Relaxed surfaces of TiNiRh2 (P63/mmc)

Miller indices refer to the conventional cell with roughly a = 5.3 Å, c = 13.0 Å. A slab's termination, or an adsorbate's site, needn't be the most stable one. Unless it was free, the lattice is the bulk crystal's, which may come from another functional.

A (0001) slab (6 Ni, 12 Rh and 6 Ti atoms), relaxed in r2SCAN:
24
Lattice="5.3412 0 0 -2.6706 4.6256 0 0 0 25.3349" pbc="T T F"
Rh 1.337 0.772 7.387
Rh 4.004 0.772 7.387
Rh 2.671 3.082 7.387
Ti 0 3.084 7.571
Ti 0 0 9.397
Ni 2.671 0.07 9.465
Ni 1.396 2.278 9.465
Ni 3.945 2.278 9.465
Ti 0 3.084 11.547
Rh 1.34 0.774 11.556
Rh 4.001 0.774 11.556
Rh 2.671 3.078 11.556
Rh 0 1.548 13.779
Ti 2.671 1.542 13.789
Rh -1.33 3.852 13.779
Rh 1.33 3.852 13.779
Ti 0 0 15.938
Ni -1.274 2.348 15.869
Ni 1.274 2.348 15.869
Ni 0 4.555 15.869
Ti 2.671 1.542 17.763
Rh 0 1.544 17.948
Rh -1.334 3.854 17.948
Rh 1.334 3.854 17.948

A (10-10) slab (18 Ni, 36 Rh and 18 Ti atoms), relaxed in r2SCAN:
72
Lattice="5.3412 0 0 0 12.8608 0 0 0 28.5769" pbc="T T F"
Ti 0 9.646 7.661
Ni 2.671 9.646 7.733
Rh 1.324 7.538 8.148
Rh 4.017 7.538 8.148
Rh 1.324 11.754 8.148
Rh 4.017 11.754 8.148
Rh 0 1.118 8.877
Rh 0 5.313 8.877
Ti 2.671 1.166 9.056
Ti 2.671 5.264 9.056
Ni 1.253 3.215 9.742
Ni 4.089 3.215 9.742
Ni 1.357 9.646 9.738
Ni 3.985 9.646 9.738
Ti 0 7.515 10.371
Rh 2.671 7.521 10.415
Ti 0 11.776 10.371
Rh 2.671 11.77 10.415
Rh 1.326 1.122 11.196
Rh 4.016 1.122 11.196
Rh 1.326 5.308 11.196
Rh 4.016 5.308 11.196
Ni 0 3.215 12.008
Ti 2.671 3.215 11.96
Ni 0 9.646 12.031
Ti 2.671 9.646 12.059
Rh 1.324 7.542 12.739
Rh 4.017 7.542 12.739
Rh 1.324 11.749 12.739
Rh 4.017 11.749 12.739
Rh 2.671 1.113 13.515
Rh 2.671 5.317 13.515
Ti 0 1.141 13.574
Ti 0 5.289 13.574
Ni 1.398 3.215 14.316
Ni 3.943 3.215 14.316
Ni 1.272 9.646 14.262
Ni 4.069 9.646 14.262
Ti 2.671 7.571 15.003
Ti 2.671 11.72 15.003
Rh 0 7.543 15.063
Rh 0 11.748 15.063
Rh 1.347 1.112 15.838
Rh 3.994 1.112 15.838
Rh 1.347 5.318 15.838
Rh 3.994 5.318 15.838
Ti 0 3.215 16.519
Ni 2.671 3.215 16.546
Ti 0 9.646 16.618
Ni 2.671 9.646 16.569
Rh 1.345 7.553 17.381
Rh 3.996 7.553 17.381
Rh 1.345 11.738 17.381
Rh 3.996 11.738 17.381
Rh 0 1.091 18.163
Ti 2.671 1.084 18.207
Rh 0 5.34 18.163
Ti 2.671 5.346 18.207
Ni 1.314 3.215 18.84
Ni 4.028 3.215 18.84
Ni 1.418 9.646 18.836
Ni 3.923 9.646 18.836
Ti 0 7.597 19.522
Ti 0 11.694 19.522
Rh 2.671 7.548 19.701
Rh 2.671 11.743 19.701
Rh 1.346 1.107 20.43
Rh 3.995 1.107 20.43
Rh 1.346 5.323 20.43
Rh 3.995 5.323 20.43
Ni 0 3.215 20.843
Ti 2.671 3.215 20.916

A (10-11) slab (18 Ni, 36 Rh and 18 Ti atoms), relaxed in r2SCAN:
72
Lattice="5.3412 0 0 2.6706 13.6674 0 0 0 27.0528" pbc="T T F"
Rh 4.012 10.765 7.468
Rh 6.67 10.765 7.468
Rh 1.302 3.654 8.081
Rh 4.039 3.654 8.081
Rh 2.671 6.09 8.097
Ti 2.671 1.403 8.235
Ni 4.041 8.27 8.199
Ni 6.641 8.27 8.199
Ni 5.341 1.429 8.348
Ti 5.341 6.041 8.265
Rh 5.341 12.661 8.702
Ti 2.671 12.587 8.871
Rh 2.671 10.03 9.523
Ti 5.341 10.036 9.557
Rh 2.671 2.896 10.238
Ti 5.341 2.908 10.24
Ni 1.403 0.646 10.299
Ni 3.939 0.646 10.299
Rh 1.332 5.273 10.259
Rh 4.009 5.273 10.259
Ti 2.671 7.502 10.269
Ni 5.341 7.491 10.347
Rh 4.016 11.857 10.986
Rh 6.666 11.857 10.986
Rh 4.015 9.227 11.711
Rh 6.668 9.227 11.711
Rh 1.345 2.14 12.412
Rh 3.996 2.14 12.412
Rh 5.341 4.493 12.434
Ni 4.054 6.731 12.408
Ni 6.629 6.731 12.408
Ni 5.341 13.571 12.396
Ti 2.671 4.52 12.501
Ti 2.671 13.576 12.463
Rh 2.671 11.077 13.169
Ti 5.341 11.087 13.204
Ti 2.671 8.42 13.849
Rh 5.341 8.43 13.884
Ti 2.671 1.32 14.552
Rh 5.341 1.347 14.619
Rh 1.345 3.699 14.641
Rh 3.996 3.699 14.641
Ti 5.341 5.932 14.59
Ni 3.958 12.776 14.645
Ni 6.724 12.776 14.645
Ni 2.671 5.936 14.657
Rh 3.997 10.28 15.342
Rh 6.685 10.28 15.342
Rh 3.996 7.65 16.067
Rh 6.687 7.65 16.067
Ni 2.671 12.016 16.706
Rh 1.332 0.567 16.793
Rh 4.009 0.567 16.793
Rh 2.671 2.943 16.815
Ti 5.341 2.931 16.813
Ni 1.403 5.194 16.754
Ni 3.939 5.194 16.754
Ti 5.341 12.005 16.784
Ti 2.671 9.471 17.496
Rh 5.341 9.477 17.53
Ti 5.341 6.92 18.182
Rh 2.671 6.847 18.351
Ni 5.341 4.41 18.705
Ti 2.671 4.437 18.818
Ti 2.671 13.465 18.788
Ni 3.971 11.237 18.854
Ni 6.712 11.237 18.854
Rh 1.302 2.186 18.972
Rh 4.039 2.186 18.972
Rh 5.341 13.417 18.956
Rh 4 8.742 19.585
Rh 6.683 8.742 19.585

A (10-12) slab (18 Ni, 36 Rh and 18 Ti atoms), relaxed in r2SCAN:
72
Lattice="5.3412 0 0 0 15.8426 0 0 0 25.9236" pbc="T T F"
Ni 1.348 1.208 7.486
Ni 3.993 1.208 7.486
Rh 1.306 14.519 7.487
Rh 4.036 14.519 7.487
Rh 0 3.374 7.931
Ti 2.671 3.39 8.083
Rh 1.324 5.674 8.597
Rh 4.017 5.674 8.597
Rh 0 10.523 9.101
Rh 2.671 13.017 9.145
Ti 2.671 15.669 9.247
Ni 0 15.774 9.206
Ti 0 7.812 9.274
Ti 2.671 10.43 9.341
Ti 0 13.205 9.32
Ni 2.671 7.673 9.398
Rh 1.332 2.056 9.816
Rh 4.009 2.056 9.816
Rh 2.671 4.339 10.448
Ti 0 4.363 10.384
Rh 1.326 9.092 11.01
Rh 4.015 9.092 11.01
Ni 1.342 6.484 11.079
Ni 4 6.484 11.079
Rh 1.336 11.787 11.115
Rh 4.005 11.787 11.115
Ni 1.412 14.356 11.122
Ni 3.929 14.356 11.122
Ti 0 0.661 11.741
Rh 2.671 0.707 11.703
Rh 1.326 2.992 12.345
Rh 4.015 2.992 12.345
Ti 0 7.727 12.948
Rh 2.671 7.748 12.902
Ni 2.671 13.069 12.936
Ni 0 5.11 12.987
Ti 2.671 5.131 12.963
Rh 0 10.431 13.022
Ti 2.671 10.452 12.976
Ti 0 13.048 12.961
Rh 1.345 15.188 13.579
Rh 3.997 15.188 13.579
Rh 0 1.63 14.221
Ti 2.671 1.676 14.183
Ni 1.258 3.823 14.802
Ni 4.083 3.823 14.802
Rh 1.334 6.392 14.809
Rh 4.007 6.392 14.809
Ni 1.329 11.695 14.845
Ni 4.012 11.695 14.845
Rh 1.344 9.088 14.914
Rh 3.997 9.088 14.914
Rh 0 13.841 15.476
Ti 2.671 13.817 15.539
Rh 1.338 0.28 16.108
Rh 4.003 0.28 16.108
Ni 0 10.506 16.526
Ti 2.671 4.975 16.604
Ti 0 7.749 16.583
Ti 2.671 10.368 16.649
Ni 2.671 2.405 16.717
Ti 0 2.51 16.676
Rh 0 5.162 16.778
Rh 2.671 7.656 16.822
Rh 1.346 12.506 17.327
Rh 3.995 12.506 17.327
Ti 0 14.789 17.841
Rh 2.671 14.805 17.993
Ni 1.322 1.128 18.438
Ni 4.019 1.128 18.438
Rh 1.365 3.66 18.437
Rh 3.976 3.66 18.437
